Relaxed structures: P63/mmc Al5C3N(0001) on P-3m1 Pr2O3(0001)

4 cells of Al5C3N(0001) on 3 of Pr2O3(0001), with [2-1-10] along [1-100]; the film is strained by +1.2% and +1.2% in the plane and −0.4% along its normal. The learned potential PET-MAD placed the film on the substrate, for up to three pairs of terminations. DFT then relaxed up to 6 Å on each side of the interface, with the rest of the substrate held and the rest of the film rigid, and the same atoms of each slab alone.

The interface (40 Al, 24 C, 8 N, 27 O and 18 Pr atoms), relaxed in r2SCAN+rVV10:
117
Lattice="0 6.7234 0 -5.8227 -3.3617 0 0 0 51.2" pbc="T T F"
O -3.883 2.239 6.796
O -0.001 2.239 6.796
O -1.942 5.6 6.796
Pr -1.943 1.116 7.452
Pr -3.884 4.478 7.452
Pr -0.002 4.478 7.452
O -5.82 -3.355 9.005
O -3.879 0.006 9.005
O -1.938 3.368 9.005
Pr -1.943 -1.122 10.52
Pr -3.884 2.24 10.52
Pr -0.002 2.24 10.52
O -3.88 -2.24 11.203
O -5.821 1.122 11.203
O -1.939 1.121 11.203
O -1.941 -1.121 12.994
O -3.882 2.241 12.994
O 0 2.241 12.994
Pr -3.882 -2.241 13.643
Pr -1.941 1.121 13.643
Pr 0 4.482 13.643
O -3.882 0 15.131
O 0 0 15.131
O -1.941 3.362 15.131
Pr -1.941 -1.121 16.618
Pr -3.882 2.241 16.618
Pr 0 2.241 16.618
O -3.882 -2.241 17.267
O -1.941 1.121 17.267
O 0 4.482 17.267
O -3.857 2.243 19.019
O -1.902 -1.053 19.053
O -0.061 2.175 19.099
Pr -5.789 1.095 19.674
Pr -3.825 4.495 19.682
Pr -2.029 1.13 19.764
O -4.103 -0.155 21.061
O -1.856 3.728 21.228
O -5.362 3.181 21.448
O -1.936 1.151 22.329
Pr -5.683 -1.138 22.514
Pr -1.724 5.583 22.698
Pr -3.813 2.342 22.963
O -5.748 0.922 23.542
O -3.694 -1.959 23.551
Al -3.412 -1.57 25.382
Al -0.244 3.801 25.352
Al -0.383 0.234 25.743
C -1.224 2.015 25.756
C -1.439 5.324 25.767
C -4.187 0.185 25.878
Al -3.183 1.829 25.934
C -4.272 3.442 25.899
Al -1.198 2.004 27.737
Al -1.405 5.25 27.7
Al -4.238 0.147 27.777
Al -4.23 3.58 27.806
C -0.347 0.243 28.742
C -3.216 1.905 28.727
C -3.262 -1.479 28.788
C -0.34 3.606 28.768
Al -2.26 0.256 29.733
Al -5.216 1.897 29.731
Al -5.187 -1.471 29.765
Al -2.276 3.582 29.753
C -5.189 -1.454 31.662
C -2.278 0.226 31.662
C -5.189 1.907 31.662
C -2.278 3.588 31.662
Al -3.249 -1.454 31.947
Al -0.337 0.226 31.947
Al -3.249 1.907 31.947
Al -0.337 3.588 31.947
Al -5.191 -1.455 33.926
N -3.25 -1.454 33.927
Al -2.28 0.226 33.926
N -0.339 0.227 33.927
Al -5.191 1.907 33.926
N -3.25 1.908 33.927
Al -2.28 3.588 33.926
N -0.339 3.588 33.927
Al -3.249 -1.456 35.907
Al -0.338 0.225 35.907
Al -3.249 1.905 35.907
Al -0.338 3.586 35.907
C -5.191 -1.457 36.192
C -2.279 0.224 36.192
C -5.191 1.905 36.192
C -2.279 3.586 36.192
Al -5.191 -1.455 38.109
Al -2.28 0.226 38.109
Al -5.191 1.906 38.109
Al -2.28 3.587 38.109
C -3.249 -1.456 39.098
C -0.338 0.225 39.098
C -3.249 1.906 39.098
C -0.338 3.587 39.098
Al -4.219 0.226 40.084
Al -1.308 1.907 40.084
Al -4.219 3.588 40.084
Al -1.308 5.268 40.084
C -4.219 0.223 41.997
C -1.308 1.903 41.997
C -4.219 3.584 41.997
C -1.308 5.265 41.997
Al -3.249 -1.459 42.311
Al -0.338 0.222 42.311
Al -3.249 1.903 42.311
Al -0.338 3.583 42.311
Al -4.22 0.221 44.189
Al -1.309 1.902 44.189
Al -4.22 3.583 44.189
Al -1.309 5.263 44.189
N -3.249 -1.461 44.328
N -0.338 0.22 44.328
N -3.249 1.901 44.328
N -0.338 3.582 44.328

The strained slab of P63/mmc Al5C3N(0001) alone (40 Al, 24 C and 8 N atoms), relaxed in r2SCAN+rVV10:
72
Lattice="0 6.7234 0 -5.8227 -3.3617 0 0 0 32" pbc="T T F"
Al -3.263 -1.443 6.645
Al -0.351 0.238 6.645
Al -3.263 1.919 6.644
Al -0.351 3.6 6.644
C -4.233 0.238 6.857
C -1.322 1.919 6.857
C -4.233 3.6 6.857
C -1.322 5.28 6.857
Al -4.233 0.238 8.795
Al -1.321 1.919 8.795
Al -4.233 3.6 8.795
Al -1.321 5.281 8.795
C -3.262 -1.443 9.793
C -0.351 0.238 9.794
C -3.262 1.919 9.793
C -0.351 3.6 9.793
Al -5.203 -1.442 10.783
Al -2.292 0.239 10.783
Al -5.203 1.919 10.783
Al -2.291 3.6 10.783
C -5.202 -1.441 12.699
C -2.291 0.24 12.699
C -5.202 1.92 12.699
C -2.291 3.601 12.699
Al -3.261 -1.441 12.983
Al -0.35 0.24 12.983
Al -3.261 1.921 12.983
Al -0.35 3.602 12.983
Al -5.204 -1.441 14.963
N -3.262 -1.441 14.963
Al -2.292 0.239 14.963
N -0.351 0.24 14.963
Al -5.204 1.92 14.963
N -3.262 1.921 14.963
Al -2.292 3.601 14.963
N -0.351 3.602 14.963
Al -3.262 -1.443 16.943
Al -0.351 0.238 16.943
Al -3.262 1.919 16.943
Al -0.351 3.6 16.943
C -5.203 -1.443 17.229
C -2.292 0.237 17.229
C -5.203 1.918 17.229
C -2.292 3.599 17.229
Al -5.204 -1.442 19.146
Al -2.293 0.239 19.146
Al -5.204 1.919 19.146
Al -2.293 3.6 19.146
C -3.262 -1.442 20.135
C -0.351 0.239 20.135
C -3.262 1.919 20.135
C -0.351 3.6 20.135
Al -4.232 0.239 21.121
Al -1.32 1.92 21.121
Al -4.232 3.601 21.121
Al -1.32 5.282 21.121
C -4.232 0.236 23.034
C -1.32 1.917 23.034
C -4.232 3.597 23.034
C -1.32 5.278 23.034
Al -3.261 -1.446 23.348
Al -0.35 0.235 23.348
Al -3.261 1.916 23.348
Al -0.35 3.597 23.348
Al -4.233 0.234 25.226
Al -1.321 1.915 25.226
Al -4.233 3.596 25.226
Al -1.321 5.277 25.226
N -3.262 -1.448 25.365
N -0.35 0.233 25.365
N -3.262 1.914 25.365
N -0.35 3.595 25.365

The interface (40 Al, 24 C, 8 N, 27 O and 18 Pr atoms), relaxed in r2SCAN+rVV10:
117
Lattice="0 6.7234 0 -5.8227 -3.3617 0 0 0 51.2" pbc="T T F"
O -3.883 2.239 6.753
O -0.001 2.239 6.753
O -1.942 5.6 6.753
Pr -1.943 1.116 7.41
Pr -3.884 4.478 7.41
Pr -0.002 4.478 7.41
O -5.82 -3.355 8.963
O -3.879 0.006 8.963
O -1.938 3.368 8.963
Pr -1.943 -1.122 10.477
Pr -3.884 2.24 10.477
Pr -0.002 2.24 10.477
O -3.88 -2.24 11.16
O -5.821 1.122 11.16
O -1.939 1.121 11.16
O -1.941 -1.121 12.952
O -3.882 2.241 12.952
O 0 2.241 12.952
Pr -3.882 -2.241 13.601
Pr -1.941 1.121 13.601
Pr 0 4.482 13.601
O -3.882 0 15.088
O 0 0 15.088
O -1.941 3.362 15.088
Pr -1.941 -1.121 16.575
Pr -3.882 2.241 16.575
Pr 0 2.241 16.575
O -3.882 -2.241 17.224
O -1.941 1.121 17.224
O 0 4.482 17.224
O -3.891 2.222 18.985
O -1.902 5.534 19.02
O -0.031 2.333 19.059
Pr -3.93 -2.253 19.635
Pr -1.959 1.061 19.645
Pr -5.767 1.196 19.733
O -0.03 0.291 21.024
O -3.61 -0.275 21.202
O -2.345 3.035 21.453
O -5.801 1.109 22.287
Pr -0.101 2.13 22.487
Pr -2.086 5.408 22.676
Pr -3.835 2.132 22.97
O -4.119 -2.186 23.552
O -1.775 0.776 23.559
Al -4.393 -1.651 25.365
Al -1.618 0.357 25.397
N -5.453 0.109 25.503
N -2.447 5.296 25.54
N -2.704 2.02 25.634
N -5.522 3.506 25.636
Al -1.573 3.592 25.86
Al -4.609 1.855 25.962
Al -5.543 -3.115 27.615
Al -2.552 -1.389 27.58
Al -5.443 0.079 27.657
Al -2.6 1.897 27.659
C -1.584 3.589 27.916
C -4.46 -1.534 27.974
C -1.626 0.264 27.99
C -4.572 1.852 27.957
Al -4.488 -1.503 29.881
Al -1.614 0.222 29.888
Al -4.543 1.879 29.877
Al -1.602 3.587 29.854
C -5.488 -3.155 30.871
C -2.577 -1.474 30.871
C -5.488 0.206 30.871
C -2.577 1.887 30.871
Al -3.547 0.207 31.86
Al -0.636 1.888 31.86
Al -3.547 3.569 31.86
Al -0.636 5.25 31.86
C -3.548 0.209 33.777
C -0.637 1.889 33.777
C -3.548 3.57 33.777
C -0.637 5.251 33.777
Al -5.489 -3.153 34.062
Al -2.577 -1.472 34.062
Al -5.489 0.209 34.062
Al -2.577 1.89 34.062
N -5.489 -3.153 36.041
N -2.577 -1.473 36.041
N -5.489 0.208 36.041
Al -3.547 0.209 36.042
N -2.577 1.889 36.041
Al -0.636 1.89 36.042
Al -3.547 3.57 36.042
Al -0.636 5.251 36.042
Al -5.489 -3.152 38.022
Al -2.577 -1.471 38.022
Al -5.489 0.21 38.022
Al -2.577 1.891 38.022
C -3.548 0.21 38.307
C -0.637 1.891 38.307
C -3.548 3.572 38.307
C -0.637 5.253 38.307
Al -3.546 0.205 40.221
Al -0.635 1.886 40.221
Al -3.546 3.567 40.221
Al -0.635 5.248 40.221
C -5.489 -3.156 41.203
C -2.578 -1.475 41.203
C -5.489 0.206 41.203
C -2.578 1.887 41.203
Al -4.517 -1.475 42.203
Al -1.605 0.206 42.203
Al -4.517 1.887 42.203
Al -1.605 3.568 42.203
C -4.519 -1.477 44.145
C -1.608 0.204 44.145
C -4.519 1.885 44.145
C -1.608 3.566 44.145
Al -5.489 -3.156 44.37
Al -2.578 -1.476 44.37
Al -5.489 0.205 44.37
Al -2.578 1.886 44.37

The strained slab of P63/mmc Al5C3N(0001) alone (40 Al, 24 C and 8 N atoms), relaxed in r2SCAN+rVV10:
72
Lattice="0 6.7234 0 -5.8227 -3.3617 0 0 0 32" pbc="T T F"
N -5.483 -3.144 6.64
N -2.572 -1.463 6.64
N -5.483 0.218 6.64
N -2.572 1.899 6.64
Al -4.513 -1.463 6.778
Al -1.601 0.218 6.778
Al -4.513 1.899 6.778
Al -1.601 3.579 6.778
Al -5.483 -3.144 8.651
Al -2.572 -1.463 8.651
Al -5.483 0.218 8.651
Al -2.571 1.899 8.651
C -4.513 -1.463 8.958
C -1.601 0.218 8.958
C -4.513 1.899 8.958
C -1.601 3.579 8.958
Al -4.513 -1.462 10.871
Al -1.602 0.219 10.871
Al -4.513 1.9 10.871
Al -1.601 3.58 10.871
C -5.484 -3.143 11.865
C -2.572 -1.462 11.865
C -5.484 0.219 11.865
C -2.572 1.9 11.865
Al -3.542 0.22 12.853
Al -0.631 1.9 12.853
Al -3.542 3.581 12.853
Al -0.631 5.262 12.853
C -3.544 0.221 14.77
C -0.632 1.902 14.77
C -3.544 3.583 14.77
C -0.632 5.264 14.77
Al -5.484 -3.14 15.055
Al -2.573 -1.46 15.055
Al -5.484 0.221 15.055
Al -2.573 1.902 15.055
N -5.484 -3.141 17.035
N -2.572 -1.46 17.035
N -5.484 0.221 17.035
Al -3.543 0.221 17.036
N -2.572 1.902 17.035
Al -0.631 1.902 17.036
Al -3.543 3.583 17.036
Al -0.631 5.264 17.036
Al -5.484 -3.139 19.016
Al -2.572 -1.458 19.016
Al -5.484 0.223 19.016
Al -2.572 1.903 19.016
C -3.543 0.223 19.3
C -0.632 1.903 19.3
C -3.543 3.584 19.3
C -0.632 5.265 19.3
Al -3.542 0.218 21.215
Al -0.63 1.899 21.215
Al -3.542 3.58 21.215
Al -0.63 5.261 21.215
C -5.485 -3.143 22.196
C -2.573 -1.462 22.196
C -5.485 0.218 22.196
C -2.573 1.899 22.196
Al -4.512 -1.462 23.196
Al -1.601 0.219 23.196
Al -4.512 1.9 23.196
Al -1.601 3.58 23.196
C -4.515 -1.464 25.139
C -1.603 0.216 25.139
C -4.515 1.897 25.139
C -1.603 3.578 25.139
Al -5.485 -3.144 25.364
Al -2.573 -1.463 25.364
Al -5.485 0.218 25.364
Al -2.573 1.899 25.364
